Relaxed structures: Fm-3m PbSe(111) on P31c Si3N4(10-10)

8 cells of PbSe(111) on 3 of Si3N4(10-10), with [11-2] along [1-210]; the film is strained by +2.9% and −3.1% in the plane and +0.4% along its normal. The learned potential PET-MAD placed the film on the substrate, for up to three pairs of terminations. DFT then relaxed up to 6 Å on each side of the interface, with the rest of the substrate held and the rest of the film rigid, and the same atoms of each slab alone.

The strained slab of Fm-3m PbSe(111) alone (56 Pb and 56 Se atoms), relaxed in r2SCAN+rVV10:
112
Lattice="0 7.7442 0 -16.8408 0 0 0 0 38.4" pbc="T T F"
Pb -16.494 4.609 7.09
Pb -12.284 4.609 7.09
Pb -8.073 4.609 7.09
Pb -3.863 4.609 7.09
Se -14.389 5.97 8.435
Se -10.178 5.97 8.435
Se -5.968 5.97 8.435
Se -1.758 5.97 8.435
Se -16.494 2.281 8.566
Se -12.284 2.281 8.566
Se -8.074 2.281 8.566
Se -3.864 2.281 8.566
Pb -14.389 3.474 10.247
Pb -10.179 3.474 10.247
Pb -5.968 3.474 10.247
Pb -1.758 3.474 10.247
Pb -16.495 7.405 10.374
Pb -12.285 7.405 10.374
Pb -8.075 7.405 10.374
Pb -3.865 7.405 10.374
Se -14.39 0.954 12.044
Se -10.18 0.954 12.044
Se -5.97 0.954 12.044
Se -1.76 0.954 12.044
Se -16.496 4.955 12.119
Se -12.286 4.955 12.119
Se -8.075 4.955 12.119
Se -3.865 4.955 12.119
Pb -16.497 2.382 13.859
Pb -12.287 2.382 13.859
Pb -8.077 2.382 13.859
Pb -3.866 2.382 13.859
Pb -14.392 6.254 13.859
Pb -10.182 6.254 13.859
Pb -5.972 6.254 13.859
Pb -1.761 6.254 13.859
Se -14.392 3.672 15.64
Se -10.182 3.672 15.64
Se -5.972 3.672 15.64
Se -1.761 3.672 15.64
Se -16.497 7.544 15.64
Se -12.287 7.544 15.64
Se -8.077 7.544 15.64
Se -3.866 7.544 15.64
Pb -14.392 1.091 17.421
Pb -10.182 1.091 17.421
Pb -5.972 1.091 17.421
Pb -1.761 1.091 17.421
Pb -16.497 4.963 17.421
Pb -12.287 4.963 17.421
Pb -8.077 4.963 17.421
Pb -3.866 4.963 17.421
Se -16.497 2.382 19.202
Se -12.287 2.382 19.202
Se -8.077 2.382 19.202
Se -3.866 2.382 19.202
Se -14.392 6.254 19.202
Se -10.182 6.254 19.202
Se -5.972 6.254 19.202
Se -1.761 6.254 19.202
Pb -14.392 3.672 20.983
Pb -10.182 3.672 20.983
Pb -5.972 3.672 20.983
Pb -1.761 3.672 20.983
Pb -16.497 7.544 20.983
Pb -12.287 7.544 20.983
Pb -8.077 7.544 20.983
Pb -3.866 7.544 20.983
Se -14.392 1.091 22.764
Se -10.182 1.091 22.764
Se -5.972 1.091 22.764
Se -1.761 1.091 22.764
Se -16.497 4.963 22.764
Se -12.287 4.963 22.764
Se -8.077 4.963 22.764
Se -3.866 4.963 22.764
Pb -16.497 2.382 24.544
Pb -12.287 2.382 24.544
Pb -8.077 2.382 24.544
Pb -3.866 2.382 24.544
Pb -14.392 6.254 24.544
Pb -10.182 6.254 24.544
Pb -5.972 6.254 24.544
Pb -1.761 6.254 24.544
Se -14.396 3.671 26.279
Se -10.185 3.671 26.279
Se -5.975 3.671 26.279
Se -1.765 3.671 26.279
Se -16.496 7.71 26.378
Se -12.286 7.71 26.378
Se -8.075 7.71 26.378
Se -3.865 7.71 26.378
Pb -14.387 1.227 28.071
Pb -10.177 1.227 28.071
Pb -5.966 1.227 28.071
Pb -1.756 1.227 28.071
Pb -16.502 5.148 28.165
Pb -12.291 5.148 28.165
Pb -8.081 5.148 28.165
Pb -3.871 5.148 28.165
Se -14.397 6.335 29.846
Se -10.187 6.335 29.846
Se -5.977 6.335 29.846
Se -1.767 6.335 29.846
Se -16.496 2.727 30.016
Se -12.285 2.727 30.016
Se -8.075 2.727 30.016
Se -3.865 2.727 30.016
Pb -14.386 4.054 31.4
Pb -10.176 4.054 31.4
Pb -5.966 4.054 31.4
Pb -1.756 4.054 31.4

The interface (144 N, 56 Pb, 56 Se and 108 Si atoms), relaxed in r2SCAN+rVV10:
364
Lattice="0 7.7442 0 -16.8408 0 0 0 0 60.48" pbc="T T F"
N -15.998 6.242 7.035
N -10.384 6.242 7.035
N -4.771 6.242 7.035
N -15.323 1.291 7.218
N -9.709 1.291 7.218
N -4.096 1.291 7.218
N -14.057 3.973 7.616
N -8.443 3.973 7.616
N -2.829 3.973 7.616
Si -16.163 0.008 7.726
Si -10.549 0.008 7.726
Si -4.936 0.008 7.726
Si -15.002 5.329 7.918
Si -9.388 5.329 7.918
Si -3.775 5.329 7.918
Si -15.087 2.566 8.227
Si -9.474 2.566 8.227
Si -3.86 2.566 8.227
Si -12.681 3.574 8.885
Si -7.068 3.574 8.885
Si -1.454 3.574 8.885
N -16.703 2.799 9.122
N -11.09 2.799 9.122
N -5.476 2.799 9.122
N -11.396 0 9.268
N -5.782 0 9.268
N -0.168 0 9.268
N -13.826 2.407 9.425
N -8.212 2.407 9.425
N -2.599 2.407 9.425
N -15.297 5.553 9.591
N -9.683 5.553 9.591
N -4.07 5.553 9.591
N -12.568 5.07 9.79
N -6.954 5.07 9.79
N -1.34 5.07 9.79
Si -11.244 6.179 10.045
Si -5.631 6.179 10.045
Si -0.017 6.179 10.045
Si -11.261 1.431 10.313
Si -5.647 1.431 10.313
Si -0.034 1.431 10.313
Si -14.044 5.232 10.708
Si -8.431 5.232 10.708
Si -2.817 5.232 10.708
Si -14.056 2.238 11.075
Si -8.442 2.238 11.075
Si -2.828 2.238 11.075
N -15.398 1.181 11.287
N -9.784 1.181 11.287
N -4.171 1.181 11.287
N -12.493 1.651 11.574
N -6.88 1.651 11.574
N -1.266 1.651 11.574
N -14.347 3.848 11.678
N -8.733 3.848 11.678
N -3.12 3.848 11.678
N -16.66 6.541 11.733
N -11.046 6.541 11.733
N -5.433 6.541 11.733
N -13.847 6.516 11.827
N -8.233 6.516 11.827
N -2.62 6.516 11.827
Si -15.254 7.454 12.189
Si -9.64 7.454 12.189
Si -4.027 7.454 12.189
Si -12.394 6.429 12.774
Si -6.78 6.429 12.774
Si -1.166 6.429 12.774
Si -12.394 1.629 13.318
Si -6.78 1.629 13.318
Si -1.166 1.629 13.318
Si -14.035 4.094 13.346
Si -8.422 4.094 13.346
Si -2.808 4.094 13.346
N -12.504 4.9 13.591
N -6.89 4.9 13.591
N -1.277 4.9 13.591
N -15.197 0 13.896
N -12.39 0 13.896
N -9.584 0 13.896
N -6.777 0 13.896
N -3.97 0 13.896
N -1.163 0 13.896
N -16.623 2.452 13.917
N -13.816 2.452 13.875
N -11.01 2.452 13.917
N -8.203 2.452 13.875
N -5.396 2.452 13.917
N -2.589 2.452 13.875
N -15.311 4.9 14.201
N -9.697 4.9 14.201
N -4.083 4.9 14.201
Si -11.228 4.094 14.445
Si -5.615 4.094 14.445
Si -0.001 4.094 14.445
Si -15.2 1.629 14.474
Si -9.587 1.629 14.474
Si -3.973 1.629 14.474
Si -15.2 6.429 15.017
Si -9.587 6.429 15.017
Si -3.973 6.429 15.017
Si -12.394 7.431 15.595
Si -6.78 7.431 15.595
Si -1.166 7.431 15.595
N -16.623 6.5 16.009
N -13.816 6.536 16.03
N -11.01 6.5 16.009
N -8.203 6.536 16.03
N -5.396 6.5 16.009
N -2.589 6.536 16.03
N -11.543 3.872 16.131
N -5.929 3.872 16.131
N -0.316 3.872 16.131
N -15.311 1.687 16.207
N -9.697 1.687 16.207
N -4.083 1.687 16.207
N -12.504 1.158 16.512
N -6.89 1.158 16.512
N -1.277 1.158 16.512
Si -11.228 2.301 16.782
Si -5.615 2.301 16.782
Si -0.001 2.301 16.782
Si -11.228 5.221 17.166
Si -5.615 5.221 17.166
Si -0.001 5.221 17.166
Si -14.035 1.349 17.332
Si -8.422 1.349 17.332
Si -2.808 1.349 17.332
Si -14.035 6.173 17.716
Si -8.422 6.173 17.716
Si -2.808 6.173 17.716
N -15.311 5.03 17.986
N -9.697 5.03 17.986
N -4.083 5.03 17.986
N -12.504 5.559 18.292
N -6.89 5.559 18.292
N -1.277 5.559 18.292
N -14.35 0 18.367
N -8.736 0 18.367
N -3.123 0 18.367
N -13.816 2.628 18.49
N -8.203 2.628 18.49
N -2.589 2.628 18.49
N -16.623 2.664 18.469
N -11.01 2.664 18.469
N -5.396 2.664 18.469
Si -15.2 3.558 18.903
Si -9.587 3.558 18.903
Si -3.973 3.558 18.903
Si -12.394 2.557 19.481
Si -6.78 2.557 19.481
Si -1.166 2.557 19.481
Si -12.394 5.501 20.024
Si -6.78 5.501 20.024
Si -1.166 5.501 20.024
Si -14.035 0.222 20.053
Si -8.422 0.222 20.053
Si -2.808 0.222 20.053
N -12.504 1.028 20.297
N -6.89 1.028 20.297
N -1.277 1.028 20.297
N -15.197 3.872 20.603
N -12.39 3.872 20.603
N -9.584 3.872 20.603
N -6.777 3.872 20.603
N -3.97 3.872 20.603
N -1.163 3.872 20.603
N -16.623 6.324 20.623
N -13.816 6.324 20.582
N -11.01 6.324 20.623
N -8.203 6.324 20.582
N -5.396 6.324 20.623
N -2.589 6.324 20.582
N -15.311 1.028 20.908
N -9.697 1.028 20.908
N -4.083 1.028 20.908
Si -11.228 0.222 21.152
Si -5.615 0.222 21.152
Si -0.001 0.222 21.152
Si -15.2 5.501 21.181
Si -9.587 5.501 21.181
Si -3.973 5.501 21.181
Si -15.228 2.559 21.731
Si -9.597 2.563 21.708
Si -3.994 2.563 21.727
Si -12.441 3.555 22.282
Si -6.815 3.589 22.321
Si -1.179 3.572 22.314
N -16.649 2.626 22.723
N -11.04 2.634 22.663
N -5.425 2.642 22.723
N -8.235 2.682 22.746
N -2.618 2.681 22.75
N -13.859 2.685 22.761
N -11.54 7.72 22.818
N -5.922 7.743 22.846
N -0.279 0 22.852
N -15.296 5.524 22.938
N -9.678 5.532 22.889
N -4.088 5.54 22.92
N -12.54 5.031 23.137
N -1.267 5.045 23.236
N -6.936 5.06 23.262
Si -11.236 6.108 23.383
Si -16.802 6.179 23.535
Si -5.62 6.159 23.494
Si -11.259 1.361 23.783
Si -16.832 1.347 23.902
Si -5.653 1.359 23.876
Si -13.991 5.303 24.077
Si -8.468 5.313 24.123
Si -2.793 5.259 24.061
Si -8.472 2.329 24.42
Si -2.84 2.323 24.431
Si -14.049 2.349 24.451
N -9.771 1.206 24.679
N -4.136 1.188 24.745
N -15.329 1.249 24.764
N -12.495 1.706 24.916
N -6.931 1.719 24.992
N -1.304 1.699 25.004
N -10.966 6.243 25.037
N -8.711 3.905 25.145
N -3.088 3.899 25.125
N -2.563 6.604 25.141
N -13.709 6.673 25.091
N -14.117 3.929 25.223
N -16.559 6.546 25.204
N -5.416 6.476 25.181
N -8.308 6.662 25.278
Si -4.008 7.405 25.574
Si -9.862 7.45 25.554
Si -15.132 7.495 25.761
Si -12.284 6.506 26.107
Si -1.126 6.456 26.223
Si -6.801 6.502 26.257
Si -12.173 1.51 26.579
Si -1.454 1.436 26.716
Si -7.031 1.454 26.705
Si -7.989 3.922 26.709
Si -2.326 3.913 26.674
N -11.252 0.113 26.814
Si -13.293 3.982 26.75
N -1.31 5.071 27.119
N -7.065 5.149 27.217
N -6.444 0.056 27.294
N -12.614 5.371 27.282
N -1.034 7.739 27.348
N -8.074 2.453 27.436
N -2.472 2.465 27.437
N -12.955 2.562 27.52
Pb -15.898 6.966 28.775
Pb -3.303 7.021 28.852
Pb -7.562 6.687 29.302
Pb -11.659 6.456 29.382
Se -1.399 5.569 30.415
Se -15.922 1.448 30.489
Se -5.32 5.501 30.482
Se -3.34 1.421 30.608
Se -11.683 1.386 30.736
Se -13.889 5.327 30.654
Se -7.48 1.445 30.83
Se -9.597 5.081 30.786
Pb -13.864 0.153 32.243
Pb -1.175 0.197 32.162
Pb -5.365 0.179 32.321
Pb -11.771 3.849 32.323
Pb -15.947 3.989 32.327
Pb -3.239 4.112 32.295
Pb -9.616 0.154 32.391
Pb -7.435 3.897 32.381
Se -13.949 2.696 34.117
Se -1.223 2.715 34.114
Se -9.591 2.672 34.152
Se -5.344 2.671 34.184
Se -15.959 6.454 34.172
Se -11.747 6.508 34.224
Se -7.489 6.489 34.235
Se -3.269 6.452 34.158
Pb -15.935 1.287 35.875
Pb -11.725 1.287 35.875
Pb -7.514 1.287 35.875
Pb -3.304 1.287 35.875
Pb -13.83 5.159 35.875
Pb -9.619 5.159 35.875
Pb -5.409 5.159 35.875
Pb -1.199 5.159 35.875
Se -15.935 3.869 37.655
Se -11.725 3.869 37.655
Se -7.514 3.869 37.655
Se -3.304 3.869 37.655
Se -13.83 7.741 37.655
Se -9.619 7.741 37.655
Se -5.409 7.741 37.655
Se -1.199 7.741 37.655
Pb -13.83 2.578 39.436
Pb -9.619 2.578 39.436
Pb -5.409 2.578 39.436
Pb -1.199 2.578 39.436
Pb -15.935 6.45 39.436
Pb -11.725 6.45 39.436
Pb -7.514 6.45 39.436
Pb -3.304 6.45 39.436
Se -15.935 1.287 41.217
Se -11.725 1.287 41.217
Se -7.514 1.287 41.217
Se -3.304 1.287 41.217
Se -13.83 5.159 41.217
Se -9.619 5.159 41.217
Se -5.409 5.159 41.217
Se -1.199 5.159 41.217
Pb -15.935 3.869 42.998
Pb -11.725 3.869 42.998
Pb -7.514 3.869 42.998
Pb -3.304 3.869 42.998
Pb -13.83 7.741 42.998
Pb -9.619 7.741 42.998
Pb -5.409 7.741 42.998
Pb -1.199 7.741 42.998
Se -13.83 2.578 44.779
Se -9.619 2.578 44.779
Se -5.409 2.578 44.779
Se -1.199 2.578 44.779
Se -15.935 6.45 44.779
Se -11.725 6.45 44.779
Se -7.514 6.45 44.779
Se -3.304 6.45 44.779
Pb -15.935 1.287 46.56
Pb -11.725 1.287 46.56
Pb -7.514 1.287 46.56
Pb -3.304 1.287 46.56
Pb -13.83 5.159 46.56
Pb -9.619 5.159 46.56
Pb -5.409 5.159 46.56
Pb -1.199 5.159 46.56
Se -13.833 7.742 48.294
Se -9.623 7.742 48.294
Se -5.413 7.742 48.294
Se -1.202 7.742 48.294
Se -15.933 3.703 48.393
Se -11.723 3.703 48.393
Se -7.513 3.703 48.393
Se -3.303 3.703 48.393
Pb -13.824 2.442 50.086
Pb -9.614 2.442 50.086
Pb -5.404 2.442 50.086
Pb -1.194 2.442 50.086
Pb -15.939 6.265 50.18
Pb -11.729 6.265 50.18
Pb -7.519 6.265 50.18
Pb -3.308 6.265 50.18
Se -13.835 5.078 51.862
Se -9.625 5.078 51.862
Se -5.414 5.078 51.862
Se -1.204 5.078 51.862
Se -15.933 0.942 52.031
Se -11.723 0.942 52.031
Se -7.513 0.942 52.031
Se -3.303 0.942 52.031
Pb -13.824 7.359 53.416
Pb -9.613 7.359 53.416
Pb -5.403 7.359 53.416
Pb -1.193 7.359 53.416
